Relaxed structures: Fm-3m Ag(111) on Fd-3m Ti2C(111)

13 cells of Ag(111) on 3 of Ti2C(111), with [13-4] along [1-21]; the film is strained by +1.3% and +1.3% in the plane and −0.9% along its normal. The learned potential PET-MAD placed the film on the substrate, for up to three pairs of terminations. DFT then relaxed up to 6 Å on each side of the interface, with the rest of the substrate held and the rest of the film rigid, and the same atoms of each slab alone.

The interface (Ag65C36Ti72), relaxed in r2SCAN+rVV10:
173
Lattice="0 10.5473 0 -9.1342 -5.2736 0 0 0 38.4" pbc="T T F"
C -3.045 -1.753 6.668
C -6.09 3.521 6.668
C 0 3.521 6.668
Ti -7.718 -2.574 7.747
Ti -4.465 -2.575 7.746
Ti -3.048 -0.113 7.747
Ti -7.51 2.699 7.746
Ti -4.673 2.699 7.747
Ti -1.421 2.699 7.746
Ti -6.092 5.16 7.747
Ti -0.003 5.16 7.747
Ti -1.628 7.973 7.747
Ti -6.096 0.003 7.859
Ti -0.007 0.003 7.859
Ti -3.051 5.277 7.859
C -7.617 -0.878 8.979
C -4.568 -0.879 8.976
C -1.528 -0.878 8.979
C -6.091 1.763 8.977
C -0.002 1.763 8.977
C -7.612 4.394 8.976
C -4.573 4.396 8.979
C -1.523 4.394 8.976
C -3.047 7.037 8.977
Ti -7.678 -4.43 10.178
Ti -3.048 -1.754 10.165
Ti -6.092 -1.679 10.178
Ti -7.55 0.845 10.182
Ti -4.634 0.844 10.178
Ti -1.461 0.845 10.182
Ti -6.093 3.519 10.165
Ti -0.004 3.519 10.165
Ti -3.047 3.595 10.178
Ti -4.506 6.118 10.182
Ti -1.589 6.118 10.178
Ti -0.003 8.868 10.178
C -6.089 0 11.434
C 0 0 11.434
C -3.044 5.274 11.434
Ti -6.089 -3.516 12.75
Ti -7.54 -0.837 12.691
Ti -4.639 -0.837 12.691
Ti -1.45 -0.837 12.691
Ti -6.089 1.675 12.691
Ti 0 1.675 12.691
Ti -3.045 1.758 12.75
Ti -7.684 4.436 12.691
Ti -4.495 4.436 12.691
Ti -1.595 4.436 12.691
Ti -3.045 6.948 12.691
Ti 0 7.032 12.75
C -7.612 -4.395 13.904
C -6.089 -1.758 13.904
C -7.612 0.879 13.904
C -4.567 0.879 13.904
C -1.522 0.879 13.904
C -3.045 3.516 13.904
C -4.567 6.153 13.904
C -1.522 6.153 13.904
C 0 8.789 13.904
Ti -7.54 -2.679 15.118
Ti -4.639 -2.679 15.118
Ti -6.089 0 15.059
Ti 0 0 15.059
Ti -3.045 0.083 15.118
Ti -7.684 2.595 15.118
Ti -4.495 2.595 15.118
Ti -1.595 2.595 15.118
Ti -3.045 5.274 15.059
Ti -6.089 5.357 15.118
Ti 0 5.357 15.118
Ti -1.45 7.869 15.118
C -3.045 1.758 16.389
C -6.089 7.03 16.386
C -0.002 7.032 16.376
Ti -7.696 0.916 17.644
Ti -9.127 3.426 17.642
Ti -1.452 6.202 17.643
Ti -7.545 -4.346 17.661
Ti -6.076 -1.844 17.66
Ti -4.482 0.905 17.664
Ti -1.589 0.94 17.665
Ti -3.062 3.427 17.666
Ti -6.098 3.492 17.709
Ti -0.017 3.53 17.708
Ti -4.648 6.181 17.664
Ti -3.025 8.792 17.708
C -7.606 -2.615 18.851
C -3.017 -0.004 18.89
C -7.616 2.624 18.861
C -4.591 2.609 18.888
C -1.531 2.665 18.895
C -6.114 5.261 18.862
C -0.01 5.28 18.859
C -4.551 7.893 18.86
C -1.516 7.918 18.858
Ti -7.672 -0.891 20.028
Ti -6.132 1.72 20.011
Ti -3.043 1.762 19.995
Ti -7.574 4.342 20.045
Ti -1.524 4.442 20.017
Ti -6.093 7.027 20.002
Ti -0.009 7.032 19.995
Ti -3.025 7.085 20.039
Ti -1.485 9.649 20.012
Ti -9.106 -3.358 20.065
Ti -4.433 -0.98 20.067
Ti -4.718 4.318 20.064
Ag -7.266 -2.327 22.398
Ag -2.577 -1.189 22.437
Ag -5.311 -0.086 22.414
Ag -7.983 0.576 22.38
Ag -0.395 0.687 22.401
Ag -5.814 2.796 22.429
Ag -8.73 3.315 22.375
Ag -0.839 3.568 22.447
Ag -3.53 4.615 22.424
Ag -6.611 5.469 22.401
Ag -1.584 6.56 22.376
Ag -4.534 7.398 22.404
Ag -3.097 1.723 22.6
Ag -8.904 -2.808 24.788
Ag -4.069 -1.499 24.788
Ag -6.856 -0.712 24.77
Ag -1.899 0.456 24.815
Ag -4.75 1.35 24.822
Ag -7.51 2.144 24.755
Ag -2.561 3.364 24.82
Ag -5.365 4.213 24.786
Ag -8.2 4.937 24.766
Ag -0.481 5.361 24.755
Ag -3.283 6.23 24.772
Ag -6.114 7.002 24.796
Ag -1.196 8.204 24.758
Ag -7.754 -3.964 27.108
Ag -5.646 -1.936 27.108
Ag -8.457 -1.124 27.108
Ag -3.538 0.093 27.108
Ag -6.349 0.904 27.108
Ag -1.43 2.121 27.108
Ag -4.241 2.932 27.108
Ag -7.051 3.744 27.108
Ag -2.133 4.961 27.108
Ag -4.943 5.772 27.108
Ag -0.025 6.989 27.108
Ag -2.836 7.8 27.108
Ag -0.728 9.829 27.108
Ag -7.285 -2.345 29.433
Ag -2.366 -1.128 29.433
Ag -5.177 -0.317 29.433
Ag -7.987 0.495 29.433
Ag -0.258 0.9 29.433
Ag -3.069 1.712 29.433
Ag -5.879 2.523 29.433
Ag -8.69 3.334 29.433
Ag -0.961 3.74 29.433
Ag -3.771 4.551 29.433
Ag -6.582 5.363 29.433
Ag -1.663 6.58 29.433
Ag -4.474 7.391 29.433
Ag -8.924 -2.748 31.766
Ag -4.006 -1.531 31.766
Ag -6.816 -0.719 31.766
Ag -1.898 0.498 31.766
Ag -4.708 1.309 31.766
Ag -7.519 2.12 31.766
Ag -2.6 3.337 31.766
Ag -5.411 4.149 31.766
Ag -8.221 4.96 31.766
Ag -0.492 5.365 31.766
Ag -3.303 6.177 31.766
Ag -6.114 6.988 31.766
Ag -1.195 8.205 31.766

The strained slab of Fm-3m Ag(111) alone (Ag65), relaxed in r2SCAN+rVV10:
65
Lattice="0 10.5473 0 -9.1342 -5.2736 0 0 0 22.4" pbc="T T F"
Ag -7.287 -2.334 6.574
Ag -2.369 -1.117 6.574
Ag -5.18 -0.305 6.574
Ag -7.989 0.506 6.574
Ag -0.26 0.911 6.574
Ag -3.071 1.723 6.574
Ag -5.882 2.535 6.574
Ag -8.692 3.346 6.574
Ag -0.963 3.751 6.574
Ag -3.773 4.563 6.574
Ag -6.584 5.374 6.574
Ag -1.666 6.591 6.574
Ag -4.477 7.403 6.574
Ag -8.933 -2.738 8.883
Ag -4.015 -1.52 8.883
Ag -6.826 -0.709 8.883
Ag -1.907 0.508 8.883
Ag -4.717 1.319 8.883
Ag -7.527 2.13 8.883
Ag -2.609 3.348 8.883
Ag -5.419 4.159 8.883
Ag -8.23 4.97 8.883
Ag -0.502 5.376 8.883
Ag -3.312 6.188 8.883
Ag -6.122 6.999 8.883
Ag -1.204 8.216 8.883
Ag -7.764 -3.958 11.197
Ag -5.656 -1.93 11.197
Ag -8.467 -1.118 11.197
Ag -3.548 0.099 11.197
Ag -6.359 0.91 11.197
Ag -1.44 2.127 11.197
Ag -4.251 2.938 11.197
Ag -7.061 3.75 11.197
Ag -2.143 4.967 11.197
Ag -4.953 5.778 11.197
Ag -0.035 6.995 11.197
Ag -2.845 7.806 11.197
Ag -0.738 9.835 11.197
Ag -7.294 -2.339 13.523
Ag -2.376 -1.122 13.523
Ag -5.186 -0.311 13.523
Ag -7.997 0.501 13.523
Ag -0.268 0.906 13.523
Ag -3.079 1.718 13.523
Ag -5.889 2.529 13.523
Ag -8.7 3.34 13.523
Ag -0.971 3.746 13.523
Ag -3.781 4.557 13.523
Ag -6.592 5.369 13.523
Ag -1.673 6.586 13.523
Ag -4.484 7.397 13.523
Ag -8.934 -2.742 15.855
Ag -4.016 -1.525 15.855
Ag -6.826 -0.714 15.855
Ag -1.908 0.503 15.855
Ag -4.718 1.315 15.855
Ag -7.529 2.126 15.855
Ag -2.61 3.343 15.855
Ag -5.421 4.155 15.855
Ag -8.231 4.966 15.855
Ag -0.502 5.372 15.855
Ag -3.313 6.183 15.855
Ag -6.123 6.994 15.855
Ag -1.205 8.211 15.855

The interface (Ag65C36Ti72), relaxed in r2SCAN+rVV10:
173
Lattice="0 10.5473 0 -9.1342 -5.2736 0 0 0 38.4" pbc="T T F"
Ti -7.553 -4.36 7.167
Ti -6.091 -1.828 7.168
Ti -3.051 -1.759 7.203
Ti -7.676 0.916 7.168
Ti -4.508 0.913 7.167
Ti -1.586 0.916 7.168
Ti -3.046 3.446 7.168
Ti -6.096 3.515 7.203
Ti -0.007 3.515 7.203
Ti -4.631 6.19 7.168
Ti -1.464 6.187 7.167
Ti -0.002 8.72 7.168
C -7.617 -2.636 8.325
C -4.568 -2.636 8.328
C -3.046 -0.001 8.325
C -7.613 2.637 8.328
C -4.573 2.638 8.325
C -1.523 2.637 8.328
C -6.091 5.273 8.325
C -0.001 5.273 8.325
C -1.528 7.911 8.325
Ti -6.093 -3.513 9.505
Ti -7.68 -0.916 9.537
Ti -4.503 -0.915 9.54
Ti -1.591 -0.916 9.537
Ti -6.09 1.838 9.538
Ti -3.049 1.761 9.505
Ti -0.001 1.838 9.538
Ti -7.547 4.359 9.54
Ti -4.635 4.357 9.537
Ti -1.458 4.359 9.54
Ti -0.004 7.034 9.505
Ti -3.045 7.111 9.538
C -3.044 -1.758 10.797
C -6.089 3.516 10.797
C 0 3.516 10.797
Ti -7.684 -2.595 12.051
Ti -4.495 -2.595 12.051
Ti -3.045 -0.083 12.051
Ti -6.089 0 12.11
Ti 0 0 12.11
Ti -7.54 2.679 12.051
Ti -4.639 2.679 12.051
Ti -1.45 2.679 12.051
Ti -6.089 5.19 12.051
Ti 0 5.19 12.051
Ti -3.045 5.274 12.11
Ti -1.595 7.952 12.051
C -7.612 -0.879 13.265
C -4.567 -0.879 13.265
C -1.522 -0.879 13.265
C -6.089 1.758 13.265
C 0 1.758 13.265
C -7.612 4.395 13.265
C -4.567 4.395 13.265
C -1.522 4.395 13.265
C -3.045 7.032 13.265
Ti -3.045 -1.758 14.419
Ti -6.089 3.516 14.419
Ti 0 3.516 14.419
Ti -7.684 -4.436 14.478
Ti -6.089 -1.674 14.478
Ti -7.54 0.837 14.478
Ti -4.639 0.837 14.478
Ti -1.45 0.837 14.478
Ti -3.045 3.599 14.478
Ti -4.495 6.111 14.478
Ti -1.595 6.111 14.478
Ti 0 8.873 14.478
C -9.131 -5.263 15.747
C -6.102 -0.001 15.749
C -3.039 5.266 15.749
Ti -9.119 -3.588 17.021
Ti -7.551 -0.843 17.023
Ti -4.647 -0.847 16.997
Ti -1.446 -0.83 17.002
Ti -6.1 1.677 17.015
Ti -9.125 1.76 17.038
Ti -3.051 1.765 17.035
Ti -7.668 4.446 17.002
Ti -4.483 4.41 17.015
Ti -1.582 4.421 17.016
Ti -3.031 6.939 17.009
Ti -6.093 7.018 17.038
C -6.094 -1.78 18.218
C -7.617 0.887 18.245
C -4.587 0.875 18.2
C -1.529 0.892 18.215
C -9.115 3.533 18.196
C -7.594 6.144 18.249
C -4.555 6.123 18.202
C -1.5 6.154 18.225
C -3.044 3.5 18.251
Ti -3.077 0.053 19.345
Ti -4.594 7.848 19.348
Ti -1.46 7.925 19.349
Ti -7.509 -2.705 19.444
Ti -6.113 -0.021 19.373
Ti -0.005 0.028 19.369
Ti -7.688 2.627 19.419
Ti -4.515 2.565 19.424
Ti -3.01 5.257 19.373
Ti -6.054 5.35 19.436
Ti -9.129 0.136 19.459
Ti -1.629 2.573 19.452
C -3.082 1.602 20.574
C -5.948 7.081 20.565
C -0.099 7.171 20.568
Ag -6.096 3.506 21.714
Ag -4.997 0.829 21.844
Ag -4.32 5.774 21.836
Ag -7.46 -1.458 21.895
Ag -2.342 -0.312 21.949
Ag -0.547 1.862 21.883
Ag -8.932 3.917 21.851
Ag -1.045 4.675 21.893
Ag -4.678 -1.928 21.965
Ag -7.744 1.222 21.982
Ag -3.303 3.212 21.992
Ag -7.21 6.092 22.007
Ag -2.04 7.325 21.964
Ag -2.134 1.513 24.242
Ag -8.536 -4.706 24.314
Ag -6.33 -2.688 24.254
Ag -9.101 -1.82 24.265
Ag -4.133 -0.544 24.3
Ag -6.886 0.147 24.299
Ag -4.885 2.307 24.258
Ag -7.657 3.033 24.254
Ag -2.756 4.417 24.314
Ag -5.64 5.068 24.254
Ag -0.582 6.302 24.25
Ag -3.547 7.145 24.29
Ag -1.369 9.074 24.289
Ag -7.939 -3.028 26.603
Ag -5.831 -1 26.603
Ag -8.642 -0.189 26.603
Ag -0.913 0.217 26.603
Ag -3.723 1.028 26.603
Ag -6.534 1.84 26.603
Ag -1.615 3.057 26.603
Ag -4.426 3.868 26.603
Ag -7.237 4.679 26.603
Ag -2.318 5.896 26.603
Ag -5.129 6.708 26.603
Ag -0.21 7.925 26.603
Ag -3.021 8.736 26.603
Ag -4.659 -2.22 28.929
Ag -7.47 -1.409 28.929
Ag -2.551 -0.192 28.929
Ag -5.362 0.619 28.929
Ag -8.172 1.43 28.929
Ag -0.443 1.836 28.929
Ag -3.254 2.647 28.929
Ag -6.064 3.459 28.929
Ag -8.875 4.27 28.929
Ag -1.146 4.676 28.929
Ag -3.956 5.487 28.929
Ag -6.767 6.298 28.929
Ag -1.849 7.516 28.929
Ag -8.406 -4.652 31.261
Ag -6.299 -2.623 31.261
Ag -9.109 -1.812 31.261
Ag -4.191 -0.595 31.261
Ag -7.001 0.216 31.261
Ag -2.083 1.433 31.261
Ag -4.893 2.245 31.261
Ag -7.704 3.056 31.261
Ag -2.785 4.273 31.261
Ag -5.596 5.084 31.261
Ag -0.678 6.301 31.261
Ag -3.488 7.113 31.261
Ag -1.38 9.141 31.261
